Relaxed structures: P63mc InN(0001)A on I4/mcm KInTe2(110)

4 cells of InN(0001)A on 1 of KInTe2(110), with [2-1-10] along [1-1-1]; the film is strained by +3.6% and −0.6% in the plane and −1.2% along its normal. The learned potential PET-MAD placed the film on the substrate, for up to three pairs of terminations. DFT then relaxed up to 6 Å on each side of the interface, with the rest of the substrate held and the rest of the film rigid, and the same atoms of each slab alone.

The interface (40 In, 8 K, 32 N and 16 Te atoms), relaxed in r2SCAN+rVV10:
96
Lattice="7.1144 0 0 -3.3325 6.2857 0 0 0 60.48" pbc="T T F"
K 2.844 4.709 6.789
Te 4.513 1.57 7.26
In 3.546 0.027 9.45
In -1.644 3.112 9.454
Te 1.112 3.625 9.489
Te -2.544 5.8 9.49
Te 4.505 1.569 11.605
K 0.945 1.571 12.512
K 2.836 4.714 12.512
Te -0.721 4.714 13.407
In 3.557 0 15.56
Te 6.348 0.461 15.56
Te 2.657 2.682 15.56
In -1.666 3.143 15.56
Te -0.721 4.714 17.714
K 0.945 1.571 18.608
K 2.836 4.714 18.608
Te 4.503 1.571 19.503
In 3.557 0 21.656
In -1.666 3.143 21.656
Te 1.125 3.604 21.656
Te -2.566 5.824 21.656
Te 4.503 1.571 23.81
K 0.945 1.571 24.704
K 2.836 4.714 24.704
Te -0.715 4.713 25.5
In 3.606 0.068 27.567
In -1.633 3.082 27.618
Te 6.39 0.417 27.689
Te 2.717 2.686 27.899
Te -0.437 4.593 29.687
K 0.037 1.386 31.069
In -1.739 4.587 32.288
In 1.835 4.549 32.377
In 3.55 1.497 32.483
N 3.597 5.606 32.733
N 1.749 2.506 32.766
N 5.334 2.528 32.758
N 0.072 5.681 32.859
In 1.723 2.498 34.933
In 5.364 2.51 34.917
In 3.643 5.678 34.89
In 0.085 5.659 35.057
N -0.024 1.431 35.623
N 3.539 1.468 35.592
N -1.708 4.59 35.599
N 1.87 4.582 35.601
In -0.038 1.453 37.772
In 3.519 1.453 37.772
In -1.705 4.596 37.772
In 1.853 4.596 37.772
N 1.746 2.52 38.426
N 5.304 2.52 38.426
N 0.08 5.663 38.426
N 3.637 5.663 38.426
In 1.755 2.514 40.599
In 5.312 2.514 40.599
In 0.089 5.657 40.599
In 3.646 5.657 40.599
N -0.03 1.448 41.253
N 3.528 1.448 41.253
N -1.696 4.591 41.253
N 1.861 4.591 41.253
In -0.038 1.453 43.425
In 3.519 1.453 43.425
In -1.705 4.596 43.425
In 1.853 4.596 43.425
N 1.746 2.52 44.08
N 5.304 2.52 44.08
N 0.08 5.663 44.08
N 3.637 5.663 44.08
In 1.755 2.514 46.252
In 5.312 2.514 46.252
In 0.089 5.657 46.252
In 3.646 5.657 46.252
N -0.03 1.448 46.906
N 3.528 1.448 46.906
N -1.696 4.591 46.906
N 1.861 4.591 46.906
In 1.852 4.594 49.03
In -0.065 1.468 49.084
In 3.542 1.47 49.08
In -1.708 4.565 49.079
N 1.743 2.518 49.635
N 0.074 5.665 49.628
N 3.637 5.665 49.638
N 5.3 2.521 49.938
In 1.762 2.632 51.778
In 0.206 5.587 51.764
In 3.545 5.593 51.782
In 5.306 2.517 52.219
N 1.87 4.584 52.446
N 0.08 1.381 52.575
N 3.376 1.362 52.597
N -1.69 4.762 52.602
In 1.694 0.408 53.713

The strained slab of P63mc InN(0001)A alone (32 In and 32 N atoms), relaxed in r2SCAN+rVV10:
64
Lattice="7.1144 0 0 -3.3325 6.2857 0 0 0 34.56" pbc="T T F"
In 3.527 1.488 6.643
In -1.732 4.573 6.643
In 1.918 4.556 6.653
N 1.744 2.514 6.942
N 5.311 2.516 6.946
N 0.096 5.653 6.942
N 3.64 5.668 6.942
In 1.723 2.487 9.104
In 5.359 2.486 9.103
In 3.655 5.698 9.104
In 0.097 5.652 9.223
N -0.02 1.442 9.818
N 3.536 1.448 9.769
N -1.692 4.584 9.769
N 1.876 4.581 9.773
In -0.031 1.448 11.956
In 3.526 1.448 11.956
In -1.698 4.59 11.956
In 1.86 4.59 11.956
N 1.754 2.514 12.611
N 5.311 2.514 12.611
N 0.087 5.657 12.611
N 3.644 5.657 12.611
In 1.762 2.509 14.783
In 5.319 2.509 14.783
In 0.096 5.652 14.783
In 3.653 5.652 14.783
N -0.023 1.442 15.437
N 3.535 1.442 15.437
N -1.689 4.585 15.437
N 1.868 4.585 15.437
In -0.031 1.448 17.61
In 3.526 1.448 17.61
In -1.698 4.59 17.61
In 1.86 4.59 17.61
N 1.754 2.514 18.264
N 5.311 2.514 18.264
N 0.087 5.657 18.264
N 3.644 5.657 18.264
In 1.762 2.509 20.437
In 5.319 2.509 20.437
In 0.096 5.652 20.437
In 3.653 5.652 20.437
N -0.023 1.442 21.09
N 3.535 1.442 21.09
N -1.689 4.585 21.09
N 1.868 4.585 21.09
In 1.859 4.589 23.215
In -0.058 1.462 23.268
In 3.549 1.464 23.264
In -1.701 4.56 23.264
N 1.75 2.513 23.819
N 0.081 5.659 23.812
N 3.644 5.659 23.823
N 5.308 2.515 24.122
In 0.213 5.581 25.948
In 1.769 2.626 25.963
In 3.552 5.587 25.966
In 5.313 2.511 26.403
N 1.877 4.578 26.63
N 0.087 1.376 26.759
N 3.383 1.356 26.781
N -1.683 4.756 26.787
In 1.702 0.403 27.897

The interface (40 In, 8 K, 32 N and 16 Te atoms), relaxed in r2SCAN+rVV10:
96
Lattice="7.1144 0 0 -3.3325 6.2857 0 0 0 60.48" pbc="T T F"
K 2.844 4.709 6.998
Te 4.513 1.57 7.469
In 3.546 0.027 9.658
In -1.644 3.112 9.662
Te 1.112 3.625 9.697
Te -2.544 5.8 9.699
Te 4.505 1.569 11.814
K 0.945 1.571 12.721
K 2.836 4.714 12.721
Te -0.721 4.714 13.615
In 3.557 0 15.769
Te 6.348 0.461 15.769
Te 2.657 2.682 15.769
In -1.666 3.143 15.769
Te -0.721 4.714 17.922
K 0.945 1.571 18.817
K 2.836 4.714 18.817
Te 4.503 1.571 19.711
In 3.557 0 21.865
In -1.666 3.143 21.865
Te 1.125 3.604 21.865
Te -2.566 5.824 21.865
Te 4.503 1.571 24.018
K 0.945 1.571 24.913
K 2.836 4.714 24.913
Te -0.702 4.702 25.864
Te 2.694 2.707 27.823
In 5.48 3.026 27.93
In 3.529 0.001 28.028
Te 6.338 0.315 28.02
Te -1.112 4.841 30.258
K 0.967 1.813 30.467
N 0.297 4.117 31.552
In 0.892 5.721 33.058
In -0.837 2.926 33.161
In 2.735 2.727 33.379
In -2.616 5.894 33.372
N 4.535 1.605 33.627
N 0.87 1.718 33.766
N 2.711 4.815 33.826
N -0.881 4.9 34.031
In 0.848 1.702 36.031
In 4.458 1.651 35.95
In -0.832 4.847 36.148
In 2.72 4.83 36.054
N 2.672 2.729 36.603
N -0.925 2.744 36.659
N -2.629 5.925 36.667
N 0.974 5.908 36.675
In -0.912 2.75 38.847
In 2.646 2.75 38.847
In -2.578 5.892 38.847
In 0.979 5.892 38.847
N 0.861 1.683 39.5
N 4.418 1.683 39.5
N -0.805 4.826 39.5
N 2.752 4.826 39.5
In 0.852 1.688 41.673
In 4.41 1.688 41.673
In -0.814 4.831 41.673
In 2.743 4.831 41.673
N -0.92 2.755 42.327
N 2.637 2.755 42.327
N -2.586 5.898 42.327
N 0.971 5.898 42.327
In -0.912 2.75 44.5
In 2.646 2.75 44.5
In -2.578 5.892 44.5
In 0.979 5.892 44.5
N 0.861 1.683 45.153
N 4.418 1.683 45.153
N -0.805 4.826 45.153
N 2.752 4.826 45.153
In 0.852 1.688 47.326
In 4.41 1.688 47.326
In -0.814 4.831 47.326
In 2.743 4.831 47.326
N -0.92 2.755 47.981
N 2.637 2.755 47.981
N -2.586 5.898 47.981
N 0.971 5.898 47.981
In -0.888 2.732 50.148
In 0.98 5.889 50.131
In 2.626 2.736 50.155
In -2.577 5.913 50.153
N 0.865 1.678 50.761
N 4.421 1.66 50.79
N -0.787 4.832 50.791
N 2.739 4.833 50.792
In 4.421 1.937 52.94
In -1.039 4.691 52.94
In 0.855 1.683 52.982
In 2.925 4.721 52.952
N -0.883 2.723 53.525
N 2.603 2.748 53.49
N -2.596 5.926 53.499

The strained slab of P63mc InN(0001)A alone (32 In and 32 N atoms), relaxed in r2SCAN+rVV10:
64
Lattice="7.1144 0 0 -3.3325 6.2857 0 0 0 35.84" pbc="T T F"
N 0.937 3.767 7.087
In -0.71 2.839 8.236
In 2.536 2.805 8.235
In 0.987 5.658 8.236
N 4.442 1.658 8.692
In -2.586 5.887 8.866
N 0.884 1.647 9.143
N 2.785 4.807 9.143
N -0.826 4.829 9.152
In 4.419 1.671 11.005
In 0.864 1.701 11.297
In -0.783 4.802 11.3
In 2.728 4.799 11.297
N -0.954 2.717 11.857
N 2.688 2.713 11.858
N -2.581 5.883 11.877
N 0.979 5.929 11.857
In -0.903 2.732 14.038
In 2.654 2.732 14.038
In -2.569 5.875 14.038
In 0.988 5.875 14.038
N 0.87 1.666 14.692
N 4.427 1.666 14.692
N -0.797 4.809 14.692
N 2.76 4.809 14.692
In 0.861 1.671 16.865
In 4.418 1.671 16.865
In -0.805 4.814 16.865
In 2.752 4.814 16.865
N -0.912 2.737 17.519
N 2.646 2.737 17.519
N -2.578 5.88 17.519
N 0.979 5.88 17.519
In -0.903 2.732 19.692
In 2.654 2.732 19.692
In -2.569 5.875 19.692
In 0.988 5.875 19.692
N 0.87 1.666 20.345
N 4.427 1.666 20.345
N -0.797 4.809 20.345
N 2.76 4.809 20.345
In 0.861 1.671 22.518
In 4.418 1.671 22.518
In -0.805 4.814 22.518
In 2.752 4.814 22.518
N -0.912 2.737 23.172
N 2.646 2.737 23.172
N -2.578 5.88 23.172
N 0.979 5.88 23.172
In -0.879 2.715 25.34
In 2.634 2.719 25.346
In -2.569 5.896 25.345
In 0.988 5.871 25.322
N 4.429 1.643 25.982
N 0.874 1.661 25.952
N -0.778 4.814 25.983
N 2.748 4.815 25.983
In 4.429 1.92 28.131
In -1.03 4.674 28.132
In 2.934 4.704 28.143
In 0.863 1.665 28.174
N -0.875 2.706 28.716
N 2.612 2.73 28.682
N -2.588 5.909 28.691
